Relaxed structures from a DFT study of these cases:
- H2 adsorbed on amorphous Si3N4 with 4.3 NH2 and 4.3 NH per nm², carrying the product of Mo(cht)(CO)3 → Mo(cht)(CO)2* + CO
- the reaction Mo(cht)(CO)2* + H2 → Mo(cht)(CO)2(H2) (which leaves the surface) on amorphous Si3N4 with 4.3 NH2 and 4.3 NH per nm², carrying the product of Mo(cht)(CO)3 → Mo(cht)(CO)2* + CO
- the reaction Mo(cht)(CO)2* + H2 → MoH(cht)(CO)2* + H* (with that H on an atom that held the fragment) on amorphous Si3N4 with 4.3 NH2 and 4.3 NH per nm², carrying the product of Mo(cht)(CO)3 → Mo(cht)(CO)2* + CO
- the reaction Mo(cht)(CO)2* + H2 → MoH(CO)2(cht·H)* on amorphous Si3N4 with 4.3 NH2 and 4.3 NH per nm², carrying the product of Mo(cht)(CO)3 → Mo(cht)(CO)2* + CO
- the reaction Mo(cht)(CO)2* + H2 → Mo(cht)(CO)(H2)* + CO on amorphous Si3N4 with 4.3 NH2 and 4.3 NH per nm², carrying the product of Mo(cht)(CO)3 → Mo(cht)(CO)2* + CO

They can include metastable forms and reference structures, such as a clean host or a free molecule. Learned potentials proposed many of the starting structures, and made any amorphous part.

A slab (C8H38MoN46OSi31), relaxed in r2SCAN+rVV10 with the first 39 atoms held:
125
Lattice="10.7284 0 0 0.5929 10.8538 0 0 0 27.5" pbc="T T F"
H 2.188 4.547 6
H 5.754 2.33 6.18
H 10.494 4.26 6.169
H 3.997 7.335 6.398
H 6.981 8.052 6.418
H 3.483 2.948 6.589
H 6.258 10.457 6.727
H 5.228 4.858 6.786
Si 1.007 4.578 6.898
H 1.956 8.568 7.009
H 10.335 1.802 7.178
N 3.734 6.919 7.282
Si 5.192 1.868 7.478
N 3.711 2.662 7.536
N 8.811 6.255 7.483
H 2.967 10.382 7.474
N 5.474 0.144 7.553
H 8.732 0.884 7.606
H 11.187 8.916 7.608
N 0.959 6.191 7.706
Si 7.428 7.49 7.714
N 8.138 0.096 7.828
Si 4.791 5.75 7.882
Si 2.231 7.385 7.867
N 10.335 8.554 8.019
N 1.193 3.546 8.276
Si 10.277 6.88 8.401
N 3.258 10.443 8.433
Si 10.619 2.415 8.501
N 6.178 6.616 8.522
Si 6.696 0.455 8.708
N 6.376 2.136 8.84
Si 2.89 3.427 8.774
Si 9.291 9.658 8.783
Si 8.696 4.95 8.914
N 7.897 8.588 8.904
N 9.094 3.269 8.985
N 3.942 4.813 9.137
N 2.371 7.853 9.543
Si 2.249 0.793 9.614
N 0.528 1.139 9.569
Si 3.477 9.261 9.638
Si 7.494 3.032 9.847
N 9.789 5.975 9.785
N 7.279 4.751 9.903
N 3.069 2.257 9.993
N 4.98 8.644 9.991
Si 6.628 8.933 10.011
Si 6.409 6.204 10.218
N 7.106 10.534 10.341
N 9.652 10.503 10.313
Si 3.928 5.073 10.827
N 3.381 10.556 10.817
Si 10.515 0.276 10.911
Si 2.015 7.054 11.101
N 4.999 6.275 11.223
N 6.942 7.645 11.154
N 2.31 5.329 11.284
Si 10.047 5.745 11.439
N 7.781 2.461 11.464
Si 8.429 10.293 11.502
Si 3.646 2.442 11.617
N 4.649 3.77 11.595
Si 4.797 7.947 11.631
N 0.42 7.034 11.732
N 0.936 9.699 11.676
N 10.518 4.109 11.787
N 3.084 8.015 12.124
N 4.715 1.243 12.221
N 10.459 1.361 12.285
Si 9.422 2.787 12.277
N 8.978 8.813 12.336
Si 4.326 10.703 12.281
Si 1.443 4.255 12.394
Si 10.643 8.527 12.397
Si 6.427 1.736 12.525
H 5.085 3.993 12.487
N 8.77 6.045 12.54
N 2.22 2.699 12.582
Si 7.895 7.49 12.58
N 5.218 9.286 12.698
Si 2.16 9.347 12.83
N 7.239 0.26 12.861
H 6.177 9.583 12.867
H 8.473 5.261 13.114
Si 1.249 1.414 13.249
N 2.9 10.827 13.336
H 7.658 0.113 13.773
N 6.205 2.82 13.82
N 9.014 3.232 13.903
N 0.941 8.567 13.887
N 1.443 4.945 13.981
N 6.966 7.404 14.005
H 1.269 7.627 14.104
H 6.968 3.382 14.166
H 0.72 5.622 14.191
H 6.244 8.057 14.265
H 9.849 3.571 14.372
H 8.67 2.463 14.475
H 5.503 2.615 14.514
H 1.445 4.242 14.71
N 0.81 1.888 14.846
H 7.363 6.941 14.807
H 10.744 1.392 15.233
H 9.499 8.448 15.402
O 8.513 0.536 15.546
H 1.58 1.774 15.495
H 3.306 8.207 15.507
C 9.855 10.483 15.728
H 9.857 7.742 15.82
Mo 11.079 9.074 16.036
H 3.093 10.448 16.186
H 2.157 6.333 16.266
C 2.632 8.365 16.35
C 2.44 9.742 16.684
C 1.948 7.259 16.792
C 1.487 10.276 17.594
H 0.894 0.505 17.672
H 0.591 6.204 18.032
C 1.107 7.165 18.043
C 10.798 8.27 18.11
C 11.146 9.628 18.254
H 9.842 7.997 18.546
H 10.416 10.293 18.704
H 1.741 7.17 18.941

A slab (C9H36MoN46O2Si31), relaxed in r2SCAN+rVV10 with the first 39 atoms held:
125
Lattice="10.7284 0 0 0.5929 10.8538 0 0 0 27.5" pbc="T T F"
H 2.188 4.547 6
H 5.754 2.33 6.18
H 10.494 4.26 6.169
H 3.997 7.335 6.398
H 6.981 8.052 6.418
H 3.483 2.948 6.589
H 6.258 10.457 6.727
H 5.228 4.858 6.786
Si 1.007 4.578 6.898
H 1.956 8.568 7.009
H 10.335 1.802 7.178
N 3.734 6.919 7.282
Si 5.192 1.868 7.478
N 3.711 2.662 7.536
N 8.811 6.255 7.483
H 2.967 10.382 7.474
N 5.474 0.144 7.553
H 8.732 0.884 7.606
H 11.187 8.916 7.608
N 0.959 6.191 7.706
Si 7.428 7.49 7.714
N 8.138 0.096 7.828
Si 4.791 5.75 7.882
Si 2.231 7.385 7.867
N 10.335 8.554 8.019
N 1.193 3.546 8.276
Si 10.277 6.88 8.401
N 3.258 10.443 8.433
Si 10.619 2.415 8.501
N 6.178 6.616 8.522
Si 6.696 0.455 8.708
N 6.376 2.136 8.84
Si 2.89 3.427 8.774
Si 9.291 9.658 8.783
Si 8.696 4.95 8.914
N 7.897 8.588 8.904
N 9.094 3.269 8.985
N 3.942 4.813 9.137
N 2.371 7.853 9.543
Si 2.247 0.794 9.614
N 0.527 1.137 9.569
Si 3.478 9.261 9.638
Si 7.493 3.032 9.847
N 9.788 5.973 9.784
N 7.28 4.751 9.902
N 3.066 2.259 9.997
N 4.982 8.649 9.987
Si 6.63 8.936 10.012
Si 6.411 6.205 10.218
N 7.11 10.536 10.345
N 9.655 10.498 10.316
Si 3.929 5.074 10.825
N 3.376 10.556 10.818
Si 10.515 0.275 10.915
Si 2.016 7.053 11.097
N 4.999 6.276 11.218
N 6.937 7.649 11.158
N 2.311 5.329 11.283
Si 10.042 5.748 11.438
N 7.778 2.459 11.465
Si 8.433 10.29 11.508
Si 3.646 2.447 11.62
N 4.654 3.772 11.593
Si 4.804 7.948 11.625
N 0.419 7.036 11.72
N 0.93 9.702 11.696
N 10.516 4.113 11.793
N 3.091 8.015 12.115
N 4.715 1.246 12.224
N 10.461 1.367 12.282
Si 9.419 2.79 12.278
N 8.978 8.813 12.35
Si 4.323 10.708 12.28
Si 1.438 4.265 12.398
Si 10.641 8.518 12.406
Si 6.43 1.737 12.531
H 5.093 4 12.481
N 8.768 6.051 12.539
N 2.225 2.712 12.594
Si 7.885 7.491 12.592
N 5.213 9.292 12.694
Si 2.168 9.341 12.827
N 7.251 0.267 12.87
H 6.17 9.583 12.879
H 8.485 5.278 13.134
Si 1.247 1.424 13.249
N 2.895 10.833 13.336
H 7.652 0.082 13.782
N 6.203 2.811 13.831
N 9 3.237 13.899
N 0.978 8.503 13.876
N 1.418 4.99 13.976
N 6.932 7.393 13.995
H 1.308 7.544 13.997
H 6.929 3.428 14.163
H 0.616 5.571 14.194
H 6.191 8.044 14.202
H 9.834 3.553 14.385
H 8.616 2.486 14.466
H 5.462 2.649 14.493
H 1.514 4.307 14.717
N 0.786 1.919 14.83
H 7.407 7.117 14.844
H 10.711 1.452 15.23
H 3.787 8.997 15.373
H 1.54 1.89 15.504
O 8.77 0.317 15.592
H 3.069 6.79 15.736
C 10.135 10.293 15.766
Mo 0.642 8.858 16.07
C 9.701 7.886 16.208
C 3.071 8.877 16.181
H 2.372 0.11 16.269
O 8.726 7.274 16.414
C 2.644 7.528 16.409
C 2.607 10.062 16.755
H 1.386 6.024 17.178
C 1.678 7.062 17.31
C 1.558 10.155 17.701
H 0.597 0.301 17.906
C 0.897 7.85 18.172
H 10.803 7.345 18.664
C 1.386 9.133 18.803
H 2.306 8.987 19.386
H 0.617 9.489 19.487

A slab (C9H38MoN46O2Si31), relaxed in r2SCAN+rVV10 with the first 39 atoms held:
127
Lattice="10.7284 0 0 0.5929 10.8538 0 0 0 27.5" pbc="T T F"
H 2.188 4.547 6
H 5.754 2.33 6.18
H 10.494 4.26 6.169
H 3.997 7.335 6.398
H 6.981 8.052 6.418
H 3.483 2.948 6.589
H 6.258 10.457 6.727
H 5.228 4.858 6.786
Si 1.007 4.578 6.898
H 1.956 8.568 7.009
H 10.335 1.802 7.178
N 3.734 6.919 7.282
Si 5.192 1.868 7.478
N 3.711 2.662 7.536
N 8.811 6.255 7.483
H 2.967 10.382 7.474
N 5.474 0.144 7.553
H 8.732 0.884 7.606
H 11.187 8.916 7.608
N 0.959 6.191 7.706
Si 7.428 7.49 7.714
N 8.138 0.096 7.828
Si 4.791 5.75 7.882
Si 2.231 7.385 7.867
N 10.335 8.554 8.019
N 1.193 3.546 8.276
Si 10.277 6.88 8.401
N 3.258 10.443 8.433
Si 10.619 2.415 8.501
N 6.178 6.616 8.522
Si 6.696 0.455 8.708
N 6.376 2.136 8.84
Si 2.89 3.427 8.774
Si 9.291 9.658 8.783
Si 8.696 4.95 8.914
N 7.897 8.588 8.904
N 9.094 3.269 8.985
N 3.942 4.813 9.137
N 2.371 7.853 9.543
Si 2.245 0.794 9.613
N 0.524 1.133 9.572
Si 3.477 9.261 9.639
Si 7.492 3.032 9.845
N 9.787 5.979 9.785
N 7.28 4.751 9.902
N 3.065 2.258 9.993
N 4.982 8.65 9.99
Si 6.63 8.936 10.012
Si 6.413 6.207 10.219
N 7.116 10.534 10.345
N 9.665 10.479 10.322
Si 3.929 5.079 10.825
N 3.37 10.557 10.816
Si 10.521 0.264 10.925
Si 2.013 7.06 11.103
N 5.001 6.28 11.22
N 6.947 7.649 11.154
N 2.311 5.334 11.286
Si 10.037 5.748 11.438
N 7.778 2.454 11.459
Si 8.438 10.282 11.511
Si 3.647 2.447 11.614
N 4.652 3.774 11.591
Si 4.8 7.951 11.63
N 0.418 7.033 11.739
N 0.931 9.7 11.739
N 10.509 4.108 11.771
N 3.088 8.019 12.12
N 4.714 1.246 12.216
N 10.458 1.366 12.283
Si 9.416 2.789 12.268
Si 4.319 10.709 12.275
Si 1.431 4.258 12.379
Si 10.647 8.512 12.438
N 8.982 8.809 12.369
Si 6.428 1.733 12.522
H 5.092 3.997 12.48
N 8.759 6.042 12.537
N 2.221 2.71 12.58
Si 7.886 7.488 12.592
N 5.218 9.299 12.687
N 7.246 0.261 12.865
Si 2.176 9.336 12.87
H 6.177 9.597 12.855
H 8.49 5.271 13.141
Si 1.247 1.425 13.242
N 2.898 10.841 13.337
H 7.657 0.097 13.778
N 6.201 2.809 13.822
N 8.994 3.242 13.886
N 0.988 8.497 13.927
N 1.375 4.951 13.97
N 6.922 7.395 13.991
H 0.583 5.561 14.145
H 1.336 7.545 14.051
H 6.935 3.413 14.158
H 6.23 8.088 14.229
H 9.814 3.591 14.371
H 8.628 2.487 14.46
H 5.463 2.641 14.487
H 1.356 4.224 14.677
N 0.788 1.932 14.823
H 7.362 7.013 14.816
H 10.708 1.476 15.227
H 4.426 7.241 15.305
H 4.363 9.641 15.396
O 8.696 0.372 15.527
H 1.546 1.9 15.493
C 10.026 10.322 15.743
H 2.33 6.011 15.9
O 9.137 6.573 15.935
C 9.831 7.511 15.917
C 3.646 7.736 15.873
C 3.594 9.086 15.925
Mo 0.487 8.918 16.107
H 1.99 0.078 16.222
C 2.592 6.917 16.44
C 2.503 9.883 16.48
H 10.07 8.354 17.266
C 1.958 7.202 17.603
H 0.73 9.61 17.819
C 1.937 9.649 17.835
H 1.185 6.533 17.966
C 2.378 8.347 18.489
H 1.986 10.525 18.491
H 3.468 8.359 18.602
H 1.927 8.245 19.477

A slab (C9H36MoN46O2Si31), relaxed in r2SCAN+rVV10 with the first 39 atoms held:
125
Lattice="10.7284 0 0 0.5929 10.8538 0 0 0 27.5" pbc="T T F"
H 2.188 4.547 6
H 5.754 2.33 6.18
H 10.494 4.26 6.169
H 3.997 7.335 6.398
H 6.981 8.052 6.418
H 3.483 2.948 6.589
H 6.258 10.457 6.727
H 5.228 4.858 6.786
Si 1.007 4.578 6.898
H 1.956 8.568 7.009
H 10.335 1.802 7.178
N 3.734 6.919 7.282
Si 5.192 1.868 7.478
N 3.711 2.662 7.536
N 8.811 6.255 7.483
H 2.967 10.382 7.474
N 5.474 0.144 7.553
H 8.732 0.884 7.606
H 11.187 8.916 7.608
N 0.959 6.191 7.706
Si 7.428 7.49 7.714
N 8.138 0.096 7.828
Si 4.791 5.75 7.882
Si 2.231 7.385 7.867
N 10.335 8.554 8.019
N 1.193 3.546 8.276
Si 10.277 6.88 8.401
N 3.258 10.443 8.433
Si 10.619 2.415 8.501
N 6.178 6.616 8.522
Si 6.696 0.455 8.708
N 6.376 2.136 8.84
Si 2.89 3.427 8.774
Si 9.291 9.658 8.783
Si 8.696 4.95 8.914
N 7.897 8.588 8.904
N 9.094 3.269 8.985
N 3.942 4.813 9.137
N 2.371 7.853 9.543
Si 2.25 0.794 9.614
N 0.53 1.14 9.565
Si 3.478 9.261 9.636
N 9.789 5.975 9.786
Si 7.495 3.03 9.85
N 7.281 4.752 9.906
N 3.071 2.257 9.993
N 4.98 8.645 9.984
Si 6.628 8.938 10.01
Si 6.41 6.205 10.219
N 7.106 10.537 10.34
N 9.652 10.51 10.312
Si 3.931 5.071 10.827
N 3.382 10.555 10.816
Si 10.518 0.281 10.911
Si 2.013 7.054 11.1
N 4.999 6.274 11.221
N 6.93 7.653 11.161
N 2.315 5.328 11.303
Si 10.035 5.755 11.442
N 7.781 2.456 11.468
Si 8.431 10.3 11.501
Si 3.647 2.445 11.617
N 4.656 3.769 11.592
Si 4.807 7.947 11.624
N 0.416 7.039 11.731
N 0.936 9.694 11.66
N 10.501 4.119 11.803
N 3.089 8.009 12.119
N 4.713 1.246 12.225
N 10.475 1.36 12.284
Si 9.425 2.771 12.289
N 8.977 8.82 12.335
Si 4.324 10.707 12.282
Si 1.419 4.244 12.383
Si 10.64 8.533 12.397
Si 6.428 1.737 12.534
H 5.106 3.986 12.479
N 8.762 6.06 12.544
N 2.219 2.713 12.574
Si 7.884 7.505 12.592
N 5.214 9.29 12.694
Si 2.166 9.347 12.804
N 7.246 0.266 12.864
H 6.171 9.584 12.871
H 8.436 5.28 13.105
Si 1.277 1.423 13.28
N 2.892 10.82 13.328
H 7.616 0.062 13.786
N 6.2 2.821 13.828
N 9.015 3.213 13.915
N 0.958 8.575 13.878
N 1.264 4.83 14.012
N 6.945 7.415 14.006
H 1.266 7.623 14.071
H 6.98 3.354 14.186
H 0.647 5.611 14.194
H 6.221 8.076 14.236
H 9.777 3.716 14.354
H 8.76 2.443 14.527
H 5.501 2.603 14.522
H 2.109 4.925 14.558
H 7.419 7.088 14.838
N 0.979 1.84 14.904
H 0.833 2.823 15.089
H 3.533 8.557 15.246
H 0.358 1.253 15.445
O 8.399 0.185 15.608
C 9.856 10.258 15.796
H 3.159 10.755 15.975
C 9.828 7.703 16.118
Mo 0.546 9.014 16.084
H 2.73 6.547 16.159
C 2.944 8.636 16.16
O 8.979 6.919 16.28
C 2.667 9.982 16.551
C 2.46 7.458 16.682
C 1.734 10.428 17.509
H 1.048 0.653 17.584
C 1.835 7.319 18.046
H 1.463 6.3 18.156
C 0.67 8.276 18.216
C 0.803 9.674 18.267
H 10.535 7.874 18.736
H 2.584 7.472 18.836
H 10.767 10.247 18.78

A slab (C9H38MoN46O2Si31), relaxed in r2SCAN+rVV10 with the first 39 atoms held:
127
Lattice="10.7284 0 0 0.5929 10.8538 0 0 0 27.5" pbc="T T F"
H 2.188 4.547 6
H 5.754 2.33 6.18
H 10.494 4.26 6.169
H 3.997 7.335 6.398
H 6.981 8.052 6.418
H 3.483 2.948 6.589
H 6.258 10.457 6.727
H 5.228 4.858 6.786
Si 1.007 4.578 6.898
H 1.956 8.568 7.009
H 10.335 1.802 7.178
N 3.734 6.919 7.282
Si 5.192 1.868 7.478
N 3.711 2.662 7.536
N 8.811 6.255 7.483
H 2.967 10.382 7.474
N 5.474 0.144 7.553
H 8.732 0.884 7.606
H 11.187 8.916 7.608
N 0.959 6.191 7.706
Si 7.428 7.49 7.714
N 8.138 0.096 7.828
Si 4.791 5.75 7.882
Si 2.231 7.385 7.867
N 10.335 8.554 8.019
N 1.193 3.546 8.276
Si 10.277 6.88 8.401
N 3.258 10.443 8.433
Si 10.619 2.415 8.501
N 6.178 6.616 8.522
Si 6.696 0.455 8.708
N 6.376 2.136 8.84
Si 2.89 3.427 8.774
Si 9.291 9.658 8.783
Si 8.696 4.95 8.914
N 7.897 8.588 8.904
N 9.094 3.269 8.985
N 3.942 4.813 9.137
N 2.371 7.853 9.543
Si 2.248 0.793 9.614
N 0.528 1.137 9.567
Si 3.478 9.26 9.637
Si 7.493 3.032 9.847
N 9.789 5.976 9.786
N 7.279 4.751 9.902
N 3.065 2.259 9.997
N 4.982 8.647 9.986
Si 6.629 8.936 10.011
Si 6.411 6.205 10.219
N 7.108 10.536 10.342
N 9.652 10.501 10.313
Si 3.926 5.075 10.826
N 3.38 10.555 10.816
Si 10.514 0.275 10.909
Si 2.015 7.054 11.101
N 4.999 6.275 11.219
N 6.936 7.651 11.16
N 2.308 5.329 11.286
Si 10.041 5.75 11.442
N 7.778 2.462 11.464
Si 8.431 10.293 11.505
Si 3.643 2.446 11.622
N 4.647 3.773 11.596
Si 4.807 7.947 11.625
N 0.421 7.036 11.737
N 0.935 9.7 11.68
N 10.514 4.113 11.794
N 3.092 8.015 12.115
N 4.715 1.248 12.223
N 10.458 1.364 12.278
Si 9.419 2.789 12.276
N 8.98 8.817 12.345
Si 4.33 10.707 12.276
Si 1.437 4.26 12.399
Si 10.644 8.527 12.41
Si 6.429 1.74 12.529
H 5.086 4.001 12.485
N 8.763 6.051 12.538
N 2.218 2.705 12.592
Si 7.887 7.496 12.593
N 5.217 9.291 12.693
Si 2.172 9.348 12.816
N 7.247 0.269 12.863
H 6.175 9.582 12.875
H 8.488 5.282 13.141
Si 1.245 1.413 13.243
N 2.903 10.832 13.33
H 7.624 0.073 13.784
N 6.202 2.816 13.828
N 9.004 3.227 13.901
N 0.974 8.555 13.886
N 1.427 4.955 13.987
N 6.944 7.405 14.003
H 1.296 7.602 14.059
H 6.931 3.429 14.159
H 0.67 5.591 14.207
H 6.212 8.06 14.23
H 9.829 3.556 14.393
H 8.611 2.481 14.467
H 5.465 2.652 14.493
H 1.472 4.255 14.718
N 0.78 1.855 14.842
H 7.408 7.072 14.837
H 10.687 1.383 15.2
H 3.494 8.325 15.256
H 1.527 1.719 15.513
O 8.479 0.211 15.583
C 9.899 10.246 15.794
H 3.281 10.526 16.007
H 2.54 6.371 16.129
C 9.811 7.666 16.103
Mo 0.543 8.96 16.088
C 2.916 8.434 16.174
O 8.965 6.88 16.264
C 2.721 9.794 16.575
C 2.36 7.286 16.684
C 1.809 10.294 17.526
H 1.179 0.522 17.614
C 1.722 7.179 18.045
H 1.287 6.184 18.148
H 8.373 9.391 18.066
C 0.615 8.204 18.216
C 0.83 9.591 18.274
H 7.895 9.347 18.634
H 10.455 7.853 18.73
H 2.475 7.281 18.838
H 10.825 10.205 18.785

A slab (C9H38MoN46O2Si31), relaxed in r2SCAN+rVV10 with the first 39 atoms held:
127
Lattice="10.7284 0 0 0.5929 10.8538 0 0 0 27.5" pbc="T T F"
H 2.188 4.547 6
H 5.754 2.33 6.18
H 10.494 4.26 6.169
H 3.997 7.335 6.398
H 6.981 8.052 6.418
H 3.483 2.948 6.589
H 6.258 10.457 6.727
H 5.228 4.858 6.786
Si 1.007 4.578 6.898
H 1.956 8.568 7.009
H 10.335 1.802 7.178
N 3.734 6.919 7.282
Si 5.192 1.868 7.478
N 3.711 2.662 7.536
N 8.811 6.255 7.483
H 2.967 10.382 7.474
N 5.474 0.144 7.553
H 8.732 0.884 7.606
H 11.187 8.916 7.608
N 0.959 6.191 7.706
Si 7.428 7.49 7.714
N 8.138 0.096 7.828
Si 4.791 5.75 7.882
Si 2.231 7.385 7.867
N 10.335 8.554 8.019
N 1.193 3.546 8.276
Si 10.277 6.88 8.401
N 3.258 10.443 8.433
Si 10.619 2.415 8.501
N 6.178 6.616 8.522
Si 6.696 0.455 8.708
N 6.376 2.136 8.84
Si 2.89 3.427 8.774
Si 9.291 9.658 8.783
Si 8.696 4.95 8.914
N 7.897 8.588 8.904
N 9.094 3.269 8.985
N 3.942 4.813 9.137
N 2.371 7.853 9.543
Si 2.243 0.794 9.611
N 0.523 1.132 9.572
Si 3.476 9.261 9.638
Si 7.493 3.033 9.844
N 9.789 5.979 9.787
N 7.28 4.751 9.902
N 3.062 2.26 9.996
N 4.981 8.65 9.985
Si 6.63 8.937 10.01
Si 6.413 6.207 10.218
N 7.115 10.535 10.343
N 9.663 10.478 10.322
Si 3.925 5.082 10.824
N 3.37 10.557 10.813
Si 10.521 0.259 10.924
Si 2.009 7.065 11.108
N 5 6.28 11.218
N 6.945 7.651 11.153
N 2.307 5.337 11.284
Si 10.037 5.754 11.443
N 7.777 2.456 11.459
Si 8.437 10.279 11.511
Si 3.643 2.45 11.617
N 4.645 3.778 11.594
Si 4.801 7.951 11.624
N 0.932 9.697 11.737
N 10.509 4.112 11.78
N 0.417 7.037 11.755
N 3.092 8.02 12.12
N 4.712 1.249 12.214
N 10.457 1.365 12.281
Si 9.416 2.789 12.267
Si 4.321 10.711 12.267
Si 1.431 4.262 12.382
N 8.978 8.811 12.377
Si 6.426 1.736 12.519
H 5.087 4.004 12.481
N 8.756 6.044 12.538
Si 10.647 8.518 12.463
N 2.218 2.711 12.588
Si 7.88 7.489 12.594
N 5.222 9.302 12.679
H 6.181 9.6 12.844
N 7.243 0.265 12.859
Si 2.174 9.333 12.872
H 8.483 5.272 13.14
Si 1.245 1.421 13.238
N 2.903 10.842 13.331
H 7.622 0.074 13.779
N 6.199 2.805 13.824
N 8.991 3.238 13.887
N 0.984 8.539 13.946
N 1.398 4.958 13.972
N 6.904 7.38 13.983
H 1.315 7.589 14.108
H 6.919 3.428 14.156
H 0.622 5.585 14.153
H 6.197 8.059 14.211
H 9.812 3.574 14.38
H 8.603 2.491 14.455
H 5.447 2.651 14.475
H 1.388 4.24 14.687
N 0.774 1.892 14.828
H 7.355 7.027 14.816
H 4.43 9.183 15.087
H 10.693 1.428 15.22
H 3.921 6.824 15.202
O 8.584 0.257 15.538
H 1.518 1.889 15.513
C 3.627 8.842 15.734
C 3.344 7.526 15.799
C 9.942 10.241 15.764
H 2.79 10.822 15.84
O 8.935 6.709 16.073
C 9.733 7.567 16.072
H 1.795 6.059 16.165
Mo 11.158 8.844 16.248
C 2.814 9.873 16.359
C 2.205 6.993 16.53
C 2.277 9.791 17.619
C 1.793 7.435 17.767
H 10.462 8.651 17.9
H 10.653 9.498 17.85
H 1.873 10.687 18.076
H 1.087 6.83 18.323
C 2.505 8.565 18.468
H 3.58 8.353 18.561
H 2.096 8.709 19.467

A slab (C9H36MoN46O2Si31), relaxed in r2SCAN+rVV10 with the first 39 atoms held:
125
Lattice="10.7284 0 0 0.5929 10.8538 0 0 0 27.5" pbc="T T F"
H 2.188 4.547 6
H 5.754 2.33 6.18
H 10.494 4.26 6.169
H 3.997 7.335 6.398
H 6.981 8.052 6.418
H 3.483 2.948 6.589
H 6.258 10.457 6.727
H 5.228 4.858 6.786
Si 1.007 4.578 6.898
H 1.956 8.568 7.009
H 10.335 1.802 7.178
N 3.734 6.919 7.282
Si 5.192 1.868 7.478
N 3.711 2.662 7.536
N 8.811 6.255 7.483
H 2.967 10.382 7.474
N 5.474 0.144 7.553
H 8.732 0.884 7.606
H 11.187 8.916 7.608
N 0.959 6.191 7.706
Si 7.428 7.49 7.714
N 8.138 0.096 7.828
Si 4.791 5.75 7.882
Si 2.231 7.385 7.867
N 10.335 8.554 8.019
N 1.193 3.546 8.276
Si 10.277 6.88 8.401
N 3.258 10.443 8.433
Si 10.619 2.415 8.501
N 6.178 6.616 8.522
Si 6.696 0.455 8.708
N 6.376 2.136 8.84
Si 2.89 3.427 8.774
Si 9.291 9.658 8.783
Si 8.696 4.95 8.914
N 7.897 8.588 8.904
N 9.094 3.269 8.985
N 3.942 4.813 9.137
N 2.371 7.853 9.543
Si 2.248 0.793 9.614
N 0.528 1.137 9.567
Si 3.478 9.26 9.637
Si 7.493 3.032 9.847
N 9.789 5.976 9.786
N 7.279 4.751 9.902
N 3.065 2.259 9.997
N 4.982 8.647 9.986
Si 6.629 8.936 10.011
Si 6.411 6.205 10.219
N 7.107 10.536 10.342
N 9.652 10.501 10.314
Si 3.926 5.075 10.826
N 3.379 10.555 10.816
Si 10.514 0.275 10.909
Si 2.014 7.055 11.101
N 4.999 6.275 11.219
N 6.936 7.65 11.159
N 2.308 5.33 11.286
Si 10.041 5.75 11.442
N 7.778 2.462 11.464
Si 8.431 10.293 11.505
Si 3.643 2.446 11.621
N 4.647 3.773 11.596
Si 4.806 7.947 11.625
N 0.42 7.036 11.737
N 0.934 9.7 11.681
N 10.514 4.114 11.794
N 3.091 8.016 12.116
N 4.715 1.248 12.223
N 10.458 1.364 12.278
Si 9.418 2.789 12.276
N 8.979 8.817 12.345
Si 4.329 10.707 12.276
Si 1.437 4.261 12.399
Si 10.643 8.527 12.41
Si 6.428 1.74 12.529
H 5.086 4.001 12.484
N 8.763 6.051 12.538
N 2.218 2.706 12.591
Si 7.886 7.495 12.592
N 5.216 9.291 12.693
Si 2.171 9.347 12.817
N 7.247 0.269 12.863
H 6.174 9.582 12.875
H 8.486 5.281 13.139
Si 1.245 1.414 13.242
N 2.902 10.832 13.33
H 7.627 0.076 13.783
N 6.202 2.816 13.827
N 9.004 3.227 13.902
N 0.97 8.557 13.887
N 1.428 4.957 13.986
N 6.942 7.404 14.001
H 1.291 7.605 14.065
H 6.931 3.428 14.16
H 0.671 5.594 14.205
H 6.21 8.058 14.226
H 9.831 3.555 14.392
H 8.613 2.479 14.467
H 5.464 2.651 14.492
H 1.471 4.257 14.717
N 0.785 1.863 14.841
H 7.408 7.077 14.837
H 10.698 1.384 15.207
H 3.488 8.327 15.261
H 1.537 1.737 15.508
O 8.48 0.236 15.59
C 9.901 10.271 15.794
H 3.289 10.533 16.002
H 2.527 6.382 16.145
C 9.787 7.711 16.127
Mo 0.54 8.98 16.088
C 2.91 8.444 16.177
O 8.925 6.946 16.306
C 2.723 9.807 16.572
C 2.35 7.301 16.694
C 1.812 10.316 17.519
H 1.19 0.545 17.603
C 1.711 7.205 18.055
H 1.272 6.213 18.165
C 0.609 8.236 18.22
C 0.828 9.623 18.269
H 10.448 7.891 18.737
H 2.465 7.309 18.847
H 10.83 10.244 18.781
